Relaxed structures: Pm-3m FeCo(110) on P6/mmm ThNi2(10-10)

4 cells of FeCo(110) on 3 of ThNi2(10-10), with [1-10] along [1-210]; the film is strained by +1.7% and −0.3% in the plane and −0.7% along its normal. The learned potential PET-MAD placed the film on the substrate, for up to three pairs of terminations. DFT then relaxed up to 6 Å on each side of the interface, with the rest of the substrate held and the rest of the film rigid, and the same atoms of each slab alone.

The interface (24 Co, 24 Fe, 24 Ni and 12 Th atoms), relaxed in r2SCAN+rVV10:
84
Lattice="0 4.0658 0 -11.2762 0 0 0 0 38.4" pbc="T T F"
Th -11.268 0.002 7.433
Th -7.509 0.002 7.433
Th -3.751 0.002 7.433
Ni -9.395 2.026 8.083
Ni -5.636 2.026 8.083
Ni -1.878 2.026 8.083
Ni -9.393 4.058 9.464
Ni -5.634 4.058 9.464
Ni -1.876 4.058 9.464
Th -7.52 2.029 10.707
Th -3.762 2.029 10.707
Th -0.003 2.029 10.707
Ni -9.401 4.065 11.819
Ni -5.642 4.065 11.819
Ni -1.883 4.065 11.819
Ni -9.397 2.033 12.978
Ni -5.638 2.033 12.978
Ni -1.879 2.033 12.978
Th -7.518 0 14.152
Th -3.759 0 14.152
Th 0 0 14.152
Ni -1.751 1.872 15.302
Ni -5.819 2.184 15.292
Ni -9.363 1.99 15.392
Ni -5.748 0.161 16.676
Ni -1.856 3.908 16.8
Ni -9.362 4.021 16.796
Th -3.772 2.074 17.089
Th -0.059 1.452 17.74
Th -7.388 2.566 17.885
Ni -5.742 0.822 19.149
Ni -2.975 0.845 19.181
Ni -8.7 0.869 19.18
Ni -1.575 3.024 19.181
Ni -10.138 3.09 19.202
Ni -4.395 2.934 19.32
Fe -10.124 0.929 21.04
Fe -1.506 0.924 21.026
Fe -7.243 0.898 21.057
Fe -4.411 0.91 21.103
Co -8.634 2.929 21.066
Co -5.888 2.927 21.1
Co -2.954 2.934 21.154
Co -0.186 2.951 21.167
Co -8.648 0.906 23.06
Co -5.835 0.904 23.074
Co -2.994 0.905 23.078
Co -0.181 0.91 23.092
Fe -10.037 2.943 23.057
Fe -7.247 2.938 23.054
Fe -4.423 2.942 23.052
Fe -1.588 2.942 23.092
Fe -10.05 0.911 25.061
Fe -7.238 0.91 25.061
Fe -4.415 0.912 25.058
Fe -1.592 0.911 25.068
Co -8.642 2.943 25.065
Co -5.828 2.943 25.061
Co -3.01 2.942 25.068
Co -0.178 2.944 25.074
Co -8.643 0.909 27.055
Co -5.824 0.909 27.055
Co -3.005 0.909 27.055
Co -0.186 0.909 27.055
Fe -10.052 2.942 27.055
Fe -7.233 2.942 27.055
Fe -4.414 2.942 27.055
Fe -1.595 2.942 27.055
Fe -10.052 0.909 29.04
Fe -7.233 0.909 29.04
Fe -4.414 0.909 29.04
Fe -1.595 0.909 29.04
Co -8.643 2.942 29.04
Co -5.824 2.942 29.04
Co -3.005 2.942 29.04
Co -0.186 2.942 29.04
Co -8.643 0.909 31.025
Co -5.824 0.909 31.025
Co -3.005 0.909 31.025
Co -0.186 0.909 31.025
Fe -10.052 2.942 31.025
Fe -7.233 2.942 31.025
Fe -4.414 2.942 31.025
Fe -1.595 2.942 31.025

The slab of P6/mmm ThNi2(10-10) alone (24 Ni and 12 Th atoms), relaxed in r2SCAN+rVV10:
36
Lattice="0 4.0658 0 -11.2762 0 0 0 0 25.6" pbc="T T F"
Th -11.268 0.002 6.701
Th -7.509 0.002 6.701
Th -3.751 0.002 6.701
Ni -9.395 2.026 7.35
Ni -5.636 2.026 7.35
Ni -1.878 2.026 7.35
Ni -9.393 4.058 8.731
Ni -5.634 4.058 8.731
Ni -1.876 4.058 8.731
Th -7.52 2.029 9.974
Th -3.762 2.029 9.974
Th -0.003 2.029 9.974
Ni -9.401 4.065 11.087
Ni -5.642 4.065 11.087
Ni -1.883 4.065 11.087
Ni -9.397 2.033 12.245
Ni -5.638 2.033 12.245
Ni -1.879 2.033 12.245
Th -7.518 0 13.419
Th -3.759 0 13.419
Th 0 0 13.419
Ni -1.799 1.957 14.565
Ni -5.918 2.133 14.577
Ni -9.122 2.1 14.671
Ni -5.915 0.143 15.893
Ni -9.008 0.022 16.147
Ni -1.782 4.003 16.082
Th -3.788 2.317 16.463
Th -11.151 1.628 16.678
Th -7.286 2.446 17.371
Ni -5.069 0.703 18.081
Ni -2.611 0.823 18.306
Ni -1.394 2.958 18.32
Ni -9.057 1.075 18.427
Ni -10.24 3.2 18.39
Ni -3.842 2.824 18.873

The strained slab of Pm-3m FeCo(110) alone (24 Co and 24 Fe atoms), relaxed in r2SCAN+rVV10:
48
Lattice="0 4.0658 0 -11.2762 0 0 0 0 23.04" pbc="T T F"
Fe -10.111 0.496 6.536
Fe -7.292 0.496 6.536
Fe -4.473 0.496 6.536
Fe -1.654 0.496 6.536
Co -8.701 2.529 6.614
Co -5.882 2.529 6.614
Co -3.063 2.529 6.614
Co -0.244 2.529 6.614
Co -8.701 0.497 8.533
Co -5.882 0.497 8.533
Co -3.063 0.497 8.533
Co -0.244 0.497 8.533
Fe -10.111 2.53 8.509
Fe -7.292 2.53 8.509
Fe -4.473 2.53 8.509
Fe -1.654 2.53 8.509
Fe -10.111 0.495 10.523
Fe -7.292 0.495 10.523
Fe -4.473 0.495 10.523
Fe -1.654 0.495 10.523
Co -8.701 2.528 10.528
Co -5.882 2.528 10.528
Co -3.063 2.528 10.528
Co -0.244 2.528 10.528
Co -8.701 0.496 12.512
Co -5.882 0.496 12.512
Co -3.063 0.496 12.512
Co -0.244 0.496 12.512
Fe -10.111 2.529 12.512
Fe -7.292 2.529 12.512
Fe -4.473 2.529 12.512
Fe -1.654 2.529 12.512
Fe -10.111 0.496 14.497
Fe -7.292 0.496 14.497
Fe -4.473 0.496 14.497
Fe -1.654 0.496 14.497
Co -8.701 2.529 14.497
Co -5.882 2.529 14.497
Co -3.063 2.529 14.497
Co -0.244 2.529 14.497
Co -8.701 0.496 16.482
Co -5.882 0.496 16.482
Co -3.063 0.496 16.482
Co -0.244 0.496 16.482
Fe -10.111 2.529 16.482
Fe -7.292 2.529 16.482
Fe -4.473 2.529 16.482
Fe -1.654 2.529 16.482

The interface (24 Co, 24 Fe, 24 Ni and 12 Th atoms), relaxed in r2SCAN+rVV10:
84
Lattice="0 4.0658 0 -11.2762 0 0 0 0 38.4" pbc="T T F"
Ni -9.408 4.034 7.013
Ni -5.649 4.034 7.013
Ni -1.891 4.034 7.013
Th -11.274 2.016 8.062
Th -7.516 2.016 8.062
Th -3.757 2.016 8.062
Ni -9.395 4.058 9.269
Ni -5.636 4.058 9.269
Ni -1.877 4.058 9.269
Ni -9.395 2.027 10.39
Ni -5.637 2.027 10.39
Ni -1.878 2.027 10.39
Th -7.518 4.063 11.605
Th -3.759 4.063 11.605
Th 0 4.063 11.605
Ni -9.397 2.033 12.727
Ni -5.638 2.033 12.727
Ni -1.879 2.033 12.727
Ni -9.397 0 13.901
Ni -5.638 0 13.901
Ni -1.879 0 13.901
Th -7.463 2.056 15.079
Th -3.759 2.053 15.12
Th -0.055 2.058 15.079
Ni -9.397 0.05 16.169
Ni -5.537 0.04 16.268
Ni -1.98 0.051 16.268
Ni -9.397 2.086 17.28
Ni -5.537 2.075 17.46
Ni -1.981 2.087 17.459
Th -11.184 0.063 18.601
Th -7.61 0.063 18.6
Th -3.759 0.062 18.931
Ni -9.397 2.101 19.631
Ni -6.173 2.102 19.658
Ni -1.347 2.1 19.657
Co -9.398 0.067 21.418
Fe -10.873 2.1 21.445
Fe -7.923 2.1 21.446
Co -6.5 0.067 21.486
Co -1.02 0.067 21.486
Fe -5.061 2.1 21.581
Fe -2.458 2.1 21.581
Co -3.759 0.067 21.694
Fe -10.803 0.067 23.417
Fe -7.992 0.067 23.417
Co -9.398 2.099 23.441
Fe -5.197 0.067 23.538
Fe -2.322 0.067 23.539
Co -6.582 2.099 23.502
Co -0.938 2.099 23.502
Co -3.759 2.099 23.597
Co -9.398 0.067 25.458
Co -6.602 0.067 25.491
Co -3.759 0.067 25.514
Co -0.917 0.067 25.491
Fe -10.793 2.1 25.473
Fe -8.002 2.1 25.473
Fe -5.185 2.1 25.517
Fe -2.334 2.1 25.517
Fe -10.807 0.067 27.482
Fe -7.988 0.067 27.482
Fe -5.169 0.067 27.482
Fe -2.35 0.067 27.482
Co -9.398 2.1 27.482
Co -6.579 2.1 27.482
Co -3.759 2.1 27.482
Co -0.94 2.1 27.482
Co -9.398 0.067 29.466
Co -6.579 0.067 29.466
Co -3.759 0.067 29.466
Co -0.94 0.067 29.466
Fe -10.807 2.1 29.466
Fe -7.988 2.1 29.466
Fe -5.169 2.1 29.466
Fe -2.35 2.1 29.466
Fe -10.807 0.067 31.451
Fe -7.988 0.067 31.451
Fe -5.169 0.067 31.451
Fe -2.35 0.067 31.451
Co -9.398 2.1 31.451
Co -6.579 2.1 31.451
Co -3.759 2.1 31.451
Co -0.94 2.1 31.451

The slab of P6/mmm ThNi2(10-10) alone (24 Ni and 12 Th atoms), relaxed in r2SCAN+rVV10:
36
Lattice="0 4.0658 0 -11.2762 0 0 0 0 25.92" pbc="T T F"
Ni -9.408 4.034 6.651
Ni -5.649 4.034 6.651
Ni -1.891 4.034 6.651
Th -11.274 2.016 7.701
Th -7.516 2.016 7.701
Th -3.757 2.016 7.701
Ni -9.395 4.058 8.908
Ni -5.636 4.058 8.908
Ni -1.877 4.058 8.908
Ni -9.395 2.027 10.028
Ni -5.637 2.027 10.028
Ni -1.878 2.027 10.028
Th -7.518 4.063 11.244
Th -3.759 4.063 11.244
Th 0 4.063 11.244
Ni -9.397 2.033 12.366
Ni -5.638 2.033 12.366
Ni -1.879 2.033 12.366
Ni -9.397 0 13.54
Ni -5.638 0 13.54
Ni -1.879 0 13.54
Th -7.519 1.997 14.752
Th -3.759 1.996 14.751
Th -0.001 1.997 14.752
Ni -9.4 3.982 15.895
Ni -5.639 3.981 15.894
Ni -1.88 3.981 15.895
Ni -9.401 1.954 17.08
Ni -5.64 1.952 17.078
Ni -1.881 1.953 17.08
Th -7.522 3.803 18.239
Th -3.763 3.802 18.239
Th -0.005 3.803 18.241
Ni -9.4 1.473 19.294
Ni -5.649 1.475 19.293
Ni -1.891 1.471 19.294
